Relaxed structures: BiOI on ZrSe2

In the stack, the two sheets are strained by up to about 3% to share a cell.

The stack (Bi24I24O24Se30Zr15), relaxed in r2SCAN+rVV10:
117
Lattice="11.3314 0 0 -5.6657 16.676 0 0 0 26.8765" pbc="T T F"
Se 1.888 1.119 7.011
Se 5.661 1.121 7.008
Se 9.445 1.122 7.007
Se 0.002 4.455 7.009
Se 3.776 4.454 7.009
Se 7.554 4.459 7.008
Se -1.888 7.793 7.01
Se 1.888 7.788 7.007
Se 5.666 7.792 7.01
Se -3.777 11.128 7.012
Se -0.002 11.126 7.008
Se 3.779 11.125 7.007
Se -1.891 14.463 7.011
Se 1.888 14.463 7.004
Se 5.669 14.463 7.01
Zr 0.001 0.001 8.569
Zr 3.777 0.001 8.57
Zr 7.555 0.001 8.56
Zr 1.887 3.335 8.57
Zr 5.662 3.337 8.566
Zr 9.442 3.337 8.564
Zr -0.001 6.669 8.568
Zr 3.774 6.668 8.568
Zr 7.552 6.671 8.566
Zr -1.886 10.006 8.569
Zr 1.891 10.003 8.563
Zr 5.667 10.006 8.569
Zr -3.774 13.341 8.57
Zr 0.003 13.341 8.563
Zr 3.78 13.34 8.561
Se -0.003 2.214 10.131
Se 3.779 2.213 10.134
Se 7.555 2.22 10.106
Se 1.889 5.542 10.129
Se 5.668 5.551 10.126
Se 9.44 5.554 10.123
Se 0.004 8.881 10.125
Se 3.773 8.878 10.121
Se 7.554 8.89 10.131
Se -1.885 12.221 10.134
Se 1.891 12.214 10.104
Se 5.662 12.219 10.13
Se -3.778 15.554 10.139
Se 0.007 15.554 10.117
Se 3.77 15.555 10.109
I 7.389 1.548 13.723
I 1.729 1.557 13.699
I -1.101 4.332 13.704
I 4.554 4.336 13.7
I 1.726 7.128 13.7
I 7.392 7.112 13.7
I -1.112 9.902 13.704
I 4.565 9.906 13.708
I -3.937 12.678 13.703
I 1.724 12.686 13.727
I -1.118 15.454 13.713
I 4.571 15.454 13.721
Bi 4.557 1.559 15.568
Bi 10.227 1.56 15.569
Bi 1.727 4.338 15.567
Bi 7.392 4.341 15.57
Bi -1.106 7.119 15.568
Bi 4.56 7.118 15.568
Bi 1.726 9.895 15.57
Bi 7.393 9.899 15.567
Bi -1.108 12.677 15.568
Bi 4.562 12.676 15.569
Bi -3.938 15.456 15.566
Bi 1.726 15.456 15.571
O 0.31 0.172 16.799
O 3.142 0.172 16.799
O 5.975 0.17 16.799
O 8.809 0.171 16.799
O 0.311 2.95 16.797
O 3.142 2.951 16.797
O 5.975 2.951 16.798
O 8.809 2.951 16.798
O 0.31 5.73 16.796
O 3.143 5.73 16.796
O 5.975 5.729 16.796
O 8.808 5.729 16.797
O -2.523 8.508 16.797
O 0.31 8.509 16.797
O 3.142 8.509 16.797
O 5.975 8.508 16.797
O -2.524 11.288 16.798
O 0.309 11.287 16.799
O 3.143 11.288 16.798
O 5.976 11.288 16.798
O -2.523 14.067 16.799
O 0.309 14.068 16.799
O 3.143 14.068 16.8
O 5.976 14.066 16.799
Bi 1.727 1.557 18.028
Bi 7.393 1.559 18.027
Bi -1.106 4.338 18.028
Bi 4.56 4.338 18.028
Bi 1.727 7.117 18.028
Bi 7.392 7.119 18.028
Bi -1.106 9.899 18.028
Bi 4.56 9.898 18.027
Bi -3.939 12.678 18.028
Bi 1.727 12.677 18.027
Bi -1.106 15.456 18.027
Bi 4.56 15.456 18.027
I 4.559 1.56 19.888
I 10.225 1.56 19.888
I 1.726 4.339 19.888
I 7.392 4.339 19.888
I -1.107 7.118 19.888
I 4.559 7.118 19.888
I 1.726 9.897 19.888
I 7.392 9.897 19.888
I -1.106 12.676 19.889
I 4.559 12.676 19.889
I -3.939 15.456 19.889
I 1.726 15.456 19.889
